Relaxed structures: PbZr0.75Sn0.25O3/KTaO3 on LaScO3(001)

Each layer is strained to the substrate's lattice, and an alloy is one ordered cell. In a superlattice, the layers' middles were held while the interfaces relaxed.

Bulk PbZr0.75Sn0.25O3, strained in its (001) plane, started from a⁻a⁻c⁻ tilts (PbZr0.75Sn0.25O3), relaxed in r2SCAN:
{"group": "P-1", "cell": {"a": 5.733, "b": 5.733, "c": 8.382, "alpha": 90.24, "beta": 90.32, "gamma": 90.0}, "sites": [["O", "2i", 0.0353, 0.9627, 0.2497], ["O", "2i", 0.1926, 0.3077, 0.0006], ["O", "2i", 0.2154, 0.7114, 0.5281], ["O", "2i", 0.2935, 0.211, 0.4988], ["O", "2i", 0.3035, 0.8031, 0.9739], ["O", "2i", 0.4629, 0.5375, 0.2514], ["Pb", "2i", 0.0119, 0.5107, 0.2468], ["Pb", "2i", 0.4909, 0.9907, 0.257], ["Sn", "1h", 0.5, 0.5, 0.5], ["Zr", "1a", 0, 0, 0], ["Zr", "1b", 0, 0, 0.5], ["Zr", "1e", 0.5, 0.5, 0]]}

A superlattice of the two layers (11 K, 72 O, 13 Pb, 3 Sn, 11 Ta and 10 Zr atoms), relaxed in r2SCAN:
120
Lattice="5.733 0 0 0 5.733 0 -0.0051 -0.0061 48.9874" pbc="T T T"
Ta 5.714 0.03 -0.004
K 2.869 0.051 1.984
O 2.813 2.846 2.028
K 5.723 2.912 1.986
O 0.055 5.722 1.963
Ta 0.005 0.121 3.979
O 1.416 1.414 3.99
O 4.319 1.412 3.956
Ta 2.862 2.994 3.965
O 1.441 4.291 3.992
O 4.289 4.288 3.957
K 2.869 0.035 5.963
O 2.873 2.85 5.963
K 5.73 2.899 5.963
O 5.725 5.723 5.953
Ta 0 0 7.936
O 1.433 1.433 7.936
O 4.3 1.433 7.937
Ta 2.866 2.866 7.936
O 1.433 4.3 7.936
O 4.3 4.3 7.937
O 0 0 9.921
K 2.867 0 9.921
K 0 2.866 9.921
O 2.866 2.866 9.921
Ta 0 0 11.905
O 1.433 1.433 11.905
O 4.3 1.433 11.904
Ta 2.866 2.866 11.905
O 1.433 4.3 11.905
O 4.3 4.3 11.904
O 0 0 13.889
K 2.866 0 13.889
K 0 2.867 13.889
O 2.867 2.867 13.889
Ta 0.115 -0.001 15.865
O 1.41 1.418 15.866
O 4.278 1.445 15.875
Ta 2.98 2.867 15.869
O 1.411 4.312 15.863
O 4.278 4.285 15.873
K 2.926 0.002 17.835
K 0.06 2.866 17.84
O 2.817 2.866 17.844
O 5.715 5.722 17.85
Ta 0.119 0.004 19.828
O 1.422 1.41 19.85
O 4.286 1.446 19.785
Ta 2.986 2.875 19.83
O 4.271 4.294 19.808
O 1.416 4.308 19.859
O 2.911 2.805 21.789
K 0.05 2.892 21.833
O 5.572 5.729 21.778
Pb 3.016 0.068 21.935
O 1.773 4.62 23.716
Zr 0.046 -0.001 23.926
O 4.011 1.13 23.947
O 1.162 1.71 23.945
Zr 2.861 2.859 23.932
O 4.57 4.034 24.102
Pb 0.027 2.918 26.001
O 2.581 3.044 26.034
O 0.299 5.583 26.009
Pb 2.82 5.575 26.028
O 4.095 1.261 27.875
O 4.479 4.107 27.91
Zr 5.722 0.026 28.101
Sn 2.875 2.871 28.113
O 1.261 1.641 28.294
O 1.65 4.496 28.343
Pb 2.875 0.077 30.162
O 3.198 2.827 30.182
Pb 5.72 2.982 30.163
O 5.41 5.674 30.188
O 1.133 1.729 32.048
O 1.729 4.592 32.042
Zr -0.002 -0.002 32.272
Zr 2.865 2.864 32.272
O 4 1.137 32.502
O 4.596 4 32.496
O 0.334 0.039 34.36
Pb 0.005 2.775 34.375
O 2.523 2.914 34.373
Pb 2.853 5.635 34.381
O 4.09 1.25 36.208
O 4.475 4.096 36.204
Zr -0.003 -0.003 36.451
Sn 2.864 2.863 36.451
O 1.252 1.631 36.698
O 1.638 4.477 36.694
Pb 2.874 0.092 38.521
O 3.204 2.812 38.529
Pb 5.722 2.952 38.527
O 5.394 5.688 38.542
O 1.133 1.725 40.424
O 1.724 4.587 40.411
Zr 2.872 2.863 40.619
Zr 5.721 5.726 40.627
O 3.995 1.131 40.846
O 4.598 3.993 40.838
O 0.305 0.044 42.725
Pb 0.032 2.752 42.736
O 2.549 2.91 42.73
Pb 2.823 5.632 42.739
O 4.023 1.174 44.63
O 4.538 4.02 44.663
Sn 2.852 2.858 44.797
Zr 0.005 5.722 44.824
O 1.189 1.679 44.992
O 1.687 4.525 44.992
O 3.123 2.738 46.845
Pb 2.891 0.147 46.89
Pb 5.648 2.963 46.89
O 5.52 5.7 46.921
O 1.422 1.349 48.78
O 1.356 4.31 48.782
O 4.314 4.35 48.948
O 4.36 1.417 48.972
Zr 2.85 2.901 48.956
